Crystal record: LuClAt2 (R3m)

LuClAt2 was built from LaFAt2 (R3m; itself a constructed crystal) by replacing F by Cl, then replacing La by Lu.

How was it computed?
VASP relaxed the cell in HSE06+D3, with PBE PAW potentials (Cl, Lu, At), a 500 eV cutoff, Gaussian smearing of 0.02 eV, 25% exact exchange screened at 0.2 1/Å, and energies, forces and stresses corrected to twice the k-points along each axis by r2SCAN's change. A copy was also relaxed with r2SCAN+D3(BJ) (VASP) and the machine-learned potential PET-MAD-S 1.6+D3(BJ).

Computing times, on virtual CPUs of a shared Intel Xeon server
Method | k-points | One run
HSE06+D3 (VASP) | 4×4×4 | 3.9 min on 12 CPUs
r2SCAN+D3(BJ) (VASP) | 7×7×7 | 4 min on 1 CPU
r2SCAN+rVV10 (VASP) | 7×7×7 | 4.2 min on 2 CPUs
TASK (VASP) | 7×7×7 | 3.2 min on 1 CPU
PET-MAD-S 1.6+D3(BJ) | n/a | under 1 s on 1 CPU
One run is the wall time to compute the 4-atom cell from scratch, at fixed geometry with those k-points, plus any analysis of its bands, orbitals and charges, which differs between methods. Semilocal runs correct the energies, forces and stresses of HSE06+D3 (VASP) for a coarse k-mesh, and a single run's time leaves them out.

Spin-orbit coupling splits the 6p bands of At by 2 eV or more, so the gaps, masses and densities of states of a method without it are rough. HSE06+D3 (VASP): In tests on layered crystals, this functional mostly had a layer's own lattice within 1%, but put the layers 2 to 3% too far apart. The HSE06+D3 k-mesh is coarse, which can put its gap about 0.05 eV off.

Where are the atoms?
The crystal is trigonal, R3m (No. 160, hexagonal axes), with a = 4.591 Å, c = 23.664 Å. Its sites are Cl 3a (0, 0, 0.6668); Lu 3a (0, 0, 0.0001); At 3a (0, 0, 0.2423), 3a (0, 0, 0.4247).

What does the calculation predict?
Property | Method and value
Band gap (eV) | HSE06+D3 gives 2.79, r2SCAN+D3(BJ) gives 2.29
Formation energy (eV/atom) | r2SCAN+D3(BJ) gives −1.673, PET-MAD-S 1.6+D3(BJ) gives −1.574
Volume per atom (Å³) | HSE06+D3 gives 36.00, r2SCAN+D3(BJ) gives 35.15, PET-MAD-S 1.6+D3(BJ) gives 35.08
Harmonic-mean electron mass (m_e) | HSE06+D3 gives 0.325

In HSE06+D3 the gap is direct; the valence edge is mainly At p; the conduction edge is mainly Lu d and Lu s. TASK in the program VASP disagrees on the harmonic-mean electron mass, giving 0.683 m_e.

What is known of its stability?
At 0 K, PET-MAD-S 1.6+D3(BJ) finds it unstable against strain.